Relaxed surfaces of ZnMg3Sb2N6 (P21)

Miller indices refer to the conventional cell with roughly a = 5.9 Å, b = 5.4 Å, c = 10.2 Å, beta = 90.1°. A slab's termination, or an adsorbate's site, needn't be the most stable one. Unless it was free, the lattice is the bulk crystal's, which may come from another functional.

A (001) slab (12 Mg, 24 N, 8 Sb and 4 Zn atoms), relaxed in r2SCAN+rVV10:
48
Lattice="5.3586 0 0 0 5.8429 0 0 0 33.0688" pbc="T T F"
N 0.63 3.384 7.233
Mg 2.625 3.518 7.241
N 3.334 5.388 7.235
Zn 5.228 5.148 7.473
N 3.359 2.362 8.848
Sb 2.729 0.425 8.86
N 0.688 0.544 8.88
Sb 0.044 2.475 8.856
N 0.594 3.332 10.53
N 3.278 5.415 10.537
Mg 2.68 3.43 10.624
Mg 0.002 5.313 10.656
Mg 2.678 0.505 12.275
Mg 5.355 2.394 12.262
N 0.601 0.423 12.384
N 3.277 2.478 12.352
Sb 2.705 3.338 14.002
N 0.668 3.461 14.01
N 3.349 5.274 14.024
Sb 0.028 5.392 14.03
N 3.279 2.437 15.637
N 0.624 0.432 15.672
Zn 2.653 0.513 15.74
Mg 5.352 2.392 15.746
Mg 2.673 3.451 17.323
Zn 5.332 5.33 17.329
N 0.599 3.406 17.432
N 3.304 5.411 17.396
Sb 2.707 0.451 19.039
N 0.67 0.569 19.045
N 3.347 2.382 19.059
Sb 0.025 2.505 19.067
N 0.598 3.365 20.717
N 3.28 5.42 20.684
Mg 2.676 3.449 20.807
Mg 5.358 5.338 20.794
Mg 2.681 0.53 22.413
Mg 0.001 2.413 22.445
N 0.598 0.428 22.532
N 3.274 2.511 22.539
Sb 2.724 3.368 24.213
N 0.68 3.481 24.221
N 3.368 5.299 24.189
Sb 0.05 5.418 24.209
Zn 2.549 0.695 25.596
N 0.655 0.455 25.833
Mg 5.304 2.325 25.828
N 3.309 2.459 25.835

A (010) slab (12 Mg, 24 N, 8 Sb and 4 Zn atoms), relaxed in r2SCAN+rVV10 with the first 24 atoms held:
48
Lattice="5.8429 0 0 0.0198 10.1634 0 0 0 23.0538" pbc="T T F"
Zn 5.331 0.793 9.839
Sb 2.507 2.529 9.892
Mg 5.345 4.262 9.865
Mg 2.417 5.899 9.862
Sb 5.413 7.654 9.895
Mg 2.412 9.374 9.86
N 3.408 0.894 10.466
N 0.571 2.512 10.535
N 3.371 4.177 10.464
N 0.443 6.006 10.465
N 3.481 7.641 10.534
N 0.451 9.298 10.49
Mg 3.451 0.789 12.539
Mg 3.446 4.264 12.542
Mg 0.518 5.901 12.544
Zn 0.531 9.37 12.519
Sb 0.45 2.51 12.574
Sb 3.356 7.635 12.571
N 5.419 4.157 13.144
N 2.491 5.987 13.143
N 2.455 9.269 13.146
N 5.411 0.865 13.17
N 2.381 2.523 13.214
N 5.292 7.651 13.215
Sb 0.516 2.542 6.899
Sb 3.41 7.639 6.89
Mg 3.469 0.789 7.54
Mg 3.473 4.283 7.541
Mg 0.543 5.914 7.543
Zn 0.573 9.406 7.559
N 5.454 0.932 7.765
N 5.461 4.135 7.764
N 2.532 6.039 7.76
N 2.495 9.229 7.763
N 2.404 2.533 7.859
N 5.317 7.684 7.857
Zn 5.335 0.837 15.247
Sb 2.422 2.517 15.269
Mg 5.324 4.217 15.305
Mg 2.405 5.918 15.308
Sb 5.314 7.656 15.284
Mg 2.395 9.332 15.307
N 3.425 0.866 15.579
N 0.485 2.464 15.616
N 3.342 4.173 15.634
N 0.416 5.985 15.581
N 3.402 7.633 15.628
N 0.407 9.331 15.665

A (100) slab (12 Mg, 24 N, 8 Sb and 4 Zn atoms), relaxed in r2SCAN+rVV10 with the first 24 atoms held:
48
Lattice="5.3586 0 0 0 10.1634 0 0 0 24.1951" pbc="T T F"
Mg 5.352 0.784 10.119
Mg 5.354 4.259 10.131
N 3.347 7.636 10.102
N 3.279 0.889 10.163
N 3.276 4.172 10.205
Sb 0.025 7.63 10.228
Sb 2.704 2.522 11.066
N 0.597 5.98 11.089
N 0.6 9.263 11.132
N 0.668 2.516 11.192
Mg 2.675 5.893 11.164
Mg 2.672 9.368 11.175
N 3.348 2.502 13.003
Sb 0.028 2.499 13.123
Mg 5.357 5.891 13.062
N 3.277 5.995 13.137
N 3.303 9.288 13.135
Zn 5.331 9.36 13.055
N 0.624 0.853 14.002
N 0.598 4.145 14
Sb 2.707 7.641 14.014
Zn 2.652 0.781 14.082
Mg 2.678 4.25 14.075
N 0.669 7.639 14.134
N 3.312 2.493 7.309
N 3.304 5.989 7.302
N 3.328 9.311 7.291
Sb 5.215 2.512 7.412
Mg 5.291 5.922 7.362
Zn 5.208 9.385 7.564
N 0.682 0.88 8.133
N 0.616 4.17 8.115
Sb 2.755 7.646 8.109
Zn 2.681 0.795 8.152
Mg 2.681 4.266 8.16
N 0.696 7.659 8.266
Mg 0.007 0.774 16.035
N 3.317 0.88 16.019
Mg 0.005 4.251 16.047
N 3.381 7.621 15.965
N 3.309 4.166 16.065
Sb 0.082 7.623 16.129
Sb 2.522 2.516 16.727
Mg 2.612 5.887 16.833
Mg 2.607 9.344 16.827
N 0.637 2.509 16.94
N 0.631 5.956 16.919
N 0.63 9.266 16.967

A (10-1) slab (18 Mg, 36 N, 12 Sb and 6 Zn atoms), relaxed in r2SCAN+rVV10 with the first 32 atoms held:
72
Lattice="5.3586 0 0 0 11.7331 0 0 0 29.4998" pbc="T T F"
Sb 2.704 0.524 12.115
N 0.668 0.455 12.221
N 3.276 2.383 12.19
Mg 5.354 2.496 12.169
Sb 2.707 6.415 12.159
N 3.303 8.28 12.217
Zn 5.331 8.382 12.184
N 0.669 6.352 12.262
N 3.347 5.439 13.826
N 0.624 9.347 13.829
N 3.348 11.275 13.784
Mg 2.675 3.398 13.878
N 0.597 3.511 13.857
Sb 0.025 5.37 13.932
Zn 2.652 9.245 13.863
Sb 0.028 11.212 13.888
N 0.598 0.47 15.468
Mg 5.357 2.451 15.523
N 0.6 6.336 15.528
Mg 5.352 8.302 15.49
Mg 2.678 0.523 15.585
N 3.277 2.504 15.64
Mg 2.672 6.406 15.618
N 3.279 8.371 15.58
Sb 2.707 3.495 17.221
Zn 5.331 5.463 17.245
Sb 2.704 9.337 17.176
Mg 5.354 11.31 17.23
N 0.669 3.433 17.324
N 3.303 5.36 17.279
N 0.668 9.269 17.282
N 3.276 11.196 17.251
N 2.722 7.888 8.088
N 2.629 3.414 8.406
N 3.354 2.472 8.59
Sb 0.32 2.64 8.564
Sb 0.389 8.259 8.604
Mg 2.411 5.695 8.725
N 0.517 6.314 8.806
N 3.418 8.55 8.757
N 0.693 0.724 8.857
Zn 2.518 0.508 9.084
Mg 0.046 11.199 10.327
N 0.535 3.426 10.415
N 0.644 9.193 10.401
Mg 5.282 5.387 10.458
N 3.356 11.288 10.534
N 3.235 5.418 10.583
Mg 2.655 9.376 10.649
Mg 2.53 3.535 10.75
N 3.341 8.341 18.843
N 0.584 0.577 18.921
N 3.35 2.507 18.878
N 0.626 6.423 18.897
Sb 0.016 8.283 18.936
Mg 2.667 0.45 18.994
Sb 0.02 2.438 18.957
Zn 2.666 6.296 18.977
N 0.652 3.42 20.542
Mg 5.264 5.316 20.458
N 0.593 9.282 20.529
Mg 5.235 11.206 20.497
N 3.247 5.42 20.704
Mg 2.678 9.283 20.718
Mg 2.722 3.425 20.759
N 3.212 11.263 20.76
Zn 5.339 2.189 21.935
Mg 5.297 8.229 22.119
N 3.495 2.204 22.222
Sb 2.472 6.346 22.338
N 3.344 8.105 22.256
Sb 2.485 0.513 22.385
